Relaxed surfaces of Pt2Mn4Zn2C (P4/mmm)

Miller indices refer to the conventional cell with roughly a = 4.0 Å, c = 7.6 Å. A slab's termination, or an adsorbate's site, needn't be the most stable one. Unless it was free, the lattice is the bulk crystal's, which may come from another functional.

A (001) slab (2 C, 8 Mn, 4 Pt and 4 Zn atoms, net moment 0.1 μB), relaxed in r2SCAN with the first 9 atoms held:
18
Lattice="4.0531 0 0 0 4.0531 0 0 0 27.2948" pbc="T T F"
Mn 0 0 10.621
Zn 2.027 2.027 10.631
C 0 0 12.642
Mn 2.027 0 12.642
Mn 0 2.027 12.642
Mn 0 0 14.663
Zn 2.027 2.027 14.653
Pt 2.027 0 16.398
Pt 0 2.027 16.398
Mn 0 0 7.132
Zn 2.027 2.027 7.202
Pt 2.027 0 8.871
Pt 0 2.027 8.871
Mn 0 0 18.134
Zn 2.027 2.027 18.123
Mn 2.027 0 20.026
Mn 0 2.027 20.026
C 0 0 20.221

A (100) slab (6 C, 24 Mn, 12 Pt and 12 Zn atoms), relaxed in r2SCAN with the first 18 atoms held:
54
Lattice="4.0531 0 0 0 15.0259 0 0 0 24.4127" pbc="T T F"
C 0 0 11.193
Mn 2.027 0 11.193
Mn 0 2.021 11.193
Pt 2.027 3.756 11.193
Mn 0 5.492 11.193
C 0 7.513 11.193
Mn 2.027 7.513 11.193
Mn 0 9.534 11.193
Pt 2.027 11.269 11.193
Mn 0 13.005 11.193
Mn 0 0 13.22
Zn 2.027 2.011 13.22
Pt 0 3.756 13.22
Zn 2.027 5.502 13.22
Mn 0 7.513 13.22
Zn 2.027 9.524 13.22
Pt 0 11.269 13.22
Zn 2.027 13.015 13.22
Mn 0 2.068 7.008
Mn 0 5.445 7.008
Mn 0 9.581 7.008
Mn 0 12.958 7.008
C 0 0 7.091
Mn 2.027 0 7.128
C 0 7.513 7.091
Mn 2.027 7.513 7.128
Pt 2.027 3.756 7.298
Pt 2.027 11.269 7.298
Mn 0 0 9.129
Mn 0 7.513 9.129
Zn 2.027 1.98 9.189
Pt 0 3.756 9.189
Zn 2.027 5.533 9.189
Zn 2.027 9.493 9.189
Pt 0 11.269 9.189
Zn 2.027 13.046 9.189
C 0 0 15.25
Pt 2.027 3.756 15.19
C 0 7.513 15.25
Pt 2.027 11.269 15.19
Mn 2.027 0 15.273
Mn 0 2.018 15.284
Mn 0 5.495 15.284
Mn 2.027 7.513 15.273
Mn 0 9.531 15.284
Mn 0 13.007 15.284
Pt 0 3.756 17.214
Pt 0 11.269 17.214
Mn 0 0 17.336
Zn 2.027 2.102 17.285
Zn 2.027 5.411 17.285
Mn 0 7.513 17.336
Zn 2.027 9.615 17.285
Zn 2.027 12.923 17.285

A (112) slab (10 C, 40 Mn, 20 Pt and 20 Zn atoms), relaxed in r2SCAN:
90
Lattice="5.7319 0 0 0 18.8997 0 0 0 25.6727" pbc="T T F"
C 0 0.129 7.488
Mn 2.866 6.296 7.964
Mn 2.866 15.708 8.034
Mn 0 1.998 8.144
Zn 0 6.246 8.052
Zn 0 15.653 8.116
Mn 1.396 8.871 8.332
Mn 4.336 8.871 8.332
Zn 2.866 11.291 8.321
Mn 0 11.36 8.269
Mn 1.418 18.208 8.308
Mn 4.313 18.208 8.308
Zn 2.866 1.829 8.358
Pt 1.475 4.162 8.401
Pt 4.257 4.162 8.401
Pt 1.467 13.567 8.425
Pt 4.265 13.567 8.425
C 2.866 7.797 9.302
C 2.866 17.162 9.383
Pt 1.405 2.077 10.511
Pt 4.327 2.077 10.511
Mn 0 4.375 10.485
Mn 1.44 6.895 10.492
Mn 4.292 6.895 10.492
Pt 1.424 11.535 10.546
Pt 4.308 11.535 10.546
Mn 0 13.829 10.516
Zn 2.866 4.364 10.56
Zn 2.866 13.829 10.587
Mn 1.436 16.329 10.567
Mn 4.296 16.329 10.567
Mn 2.866 18.774 10.632
Zn 0 9.32 10.665
Mn 2.866 9.32 10.671
Zn 0 18.741 10.66
C 0 6.014 11.653
C 0 15.443 11.729
Zn 0 2.634 12.732
Mn 2.866 2.633 12.691
Mn 2.866 12.081 12.738
Pt 1.433 0.379 12.837
Pt 4.299 0.379 12.837
Mn 1.429 5.12 12.813
Mn 4.303 5.12 12.813
Pt 1.433 9.829 12.837
Pt 4.299 9.829 12.837
Zn 0 12.093 12.757
Mn 0 7.577 12.937
Zn 2.866 7.566 12.918
Mn 1.437 14.539 12.861
Mn 4.295 14.539 12.861
Zn 2.866 17.025 12.942
Mn 0 17.025 12.983
C 2.866 4.216 13.946
C 2.866 13.645 14.021
Mn 0 0.884 15.041
Zn 2.866 0.917 15.014
Mn 0 10.339 15.003
Zn 2.866 10.338 15.009
Mn 1.43 3.329 15.107
Mn 4.302 3.329 15.107
Zn 0 5.829 15.088
Pt 1.442 8.124 15.129
Pt 4.29 8.124 15.129
Zn 0 15.295 15.115
Mn 2.866 5.829 15.158
Mn 1.426 12.763 15.182
Mn 4.306 12.763 15.182
Mn 2.866 15.283 15.189
Pt 1.461 17.582 15.163
Pt 4.271 17.582 15.163
C 0 2.496 16.291
C 0 11.861 16.373
Pt 1.399 6.091 17.249
Pt 4.333 6.091 17.249
Mn 1.47 10.787 17.342
Mn 4.262 10.787 17.342
Pt 1.391 15.495 17.273
Pt 4.341 15.495 17.273
Zn 0 17.829 17.316
Mn 1.448 1.45 17.365
Mn 4.284 1.45 17.365
Mn 2.866 8.298 17.406
Zn 0 8.367 17.354
Mn 2.866 17.66 17.531
Mn 0 3.95 17.641
Zn 2.866 4.005 17.558
Zn 2.866 13.412 17.622
Mn 0 13.362 17.71
C 2.866 0.629 18.186

A (111) slab (8 C, 32 Mn, 16 Pt and 16 Zn atoms), relaxed in r2SCAN:
72
Lattice="5.7319 0 0 0 16.0821 0 0 0 24.991" pbc="T T F"
Mn 1.313 6.394 7.222
Mn 4.419 6.394 7.222
Zn 0 4.074 7.598
Mn 0 12.486 7.63
Mn 2.866 4.191 7.795
Zn 2.866 12.392 7.883
Pt 1.4 10.404 8.361
Pt 4.332 10.404 8.361
C 2.866 6.125 8.485
C 0 14.205 8.498
Pt 1.441 2.214 8.619
Pt 4.291 2.214 8.619
Zn 0 8.204 8.716
Mn 2.866 8.202 8.697
Mn 0 0 8.955
Zn 2.866 0.004 9.176
Mn 1.456 13.719 9.757
Mn 4.276 13.719 9.757
Mn 1.442 5.967 10.001
Mn 4.29 5.967 10.001
Zn 0 11.133 10.404
Mn 2.866 11.126 10.364
Mn 0 3.249 10.5
Zn 2.866 3.166 10.574
Pt 1.438 8.797 10.881
Pt 4.294 8.797 10.881
Pt 1.402 0.905 11.143
Pt 4.33 0.905 11.143
C 2.866 13.028 11.104
C 0 5.159 11.225
Zn 0 14.866 11.897
Mn 2.866 14.906 11.92
Mn 0 6.993 12.153
Zn 2.866 7.001 12.161
Mn 1.436 12.435 12.43
Mn 4.296 12.435 12.43
Mn 1.436 4.538 12.561
Mn 4.296 4.538 12.561
Mn 0 9.98 12.838
Zn 2.866 9.972 12.83
Zn 0 2.107 13.094
Mn 2.866 2.066 13.071
C 0 11.814 13.766
Pt 1.402 16.068 13.848
Pt 4.33 16.068 13.848
C 2.866 3.944 13.887
Pt 1.438 8.176 14.11
Pt 4.294 8.176 14.11
Zn 2.866 13.806 14.416
Mn 0 13.724 14.491
Zn 0 5.84 14.587
Mn 2.866 5.847 14.627
Mn 1.442 11.006 14.99
Mn 4.29 11.006 14.99
Mn 1.456 3.254 15.233
Mn 4.276 3.254 15.233
Zn 2.866 0.886 15.814
Mn 0 0.891 16.036
Zn 0 8.768 16.275
Mn 2.866 8.77 16.293
Pt 1.441 14.759 16.372
Pt 4.291 14.759 16.372
C 0 2.768 16.493
C 2.866 10.848 16.506
Pt 1.4 6.569 16.629
Pt 4.332 6.569 16.629
Zn 2.866 4.581 17.107
Mn 2.866 12.782 17.196
Mn 0 4.487 17.361
Zn 0 12.898 17.393
Mn 1.313 10.579 17.768
Mn 4.419 10.579 17.768
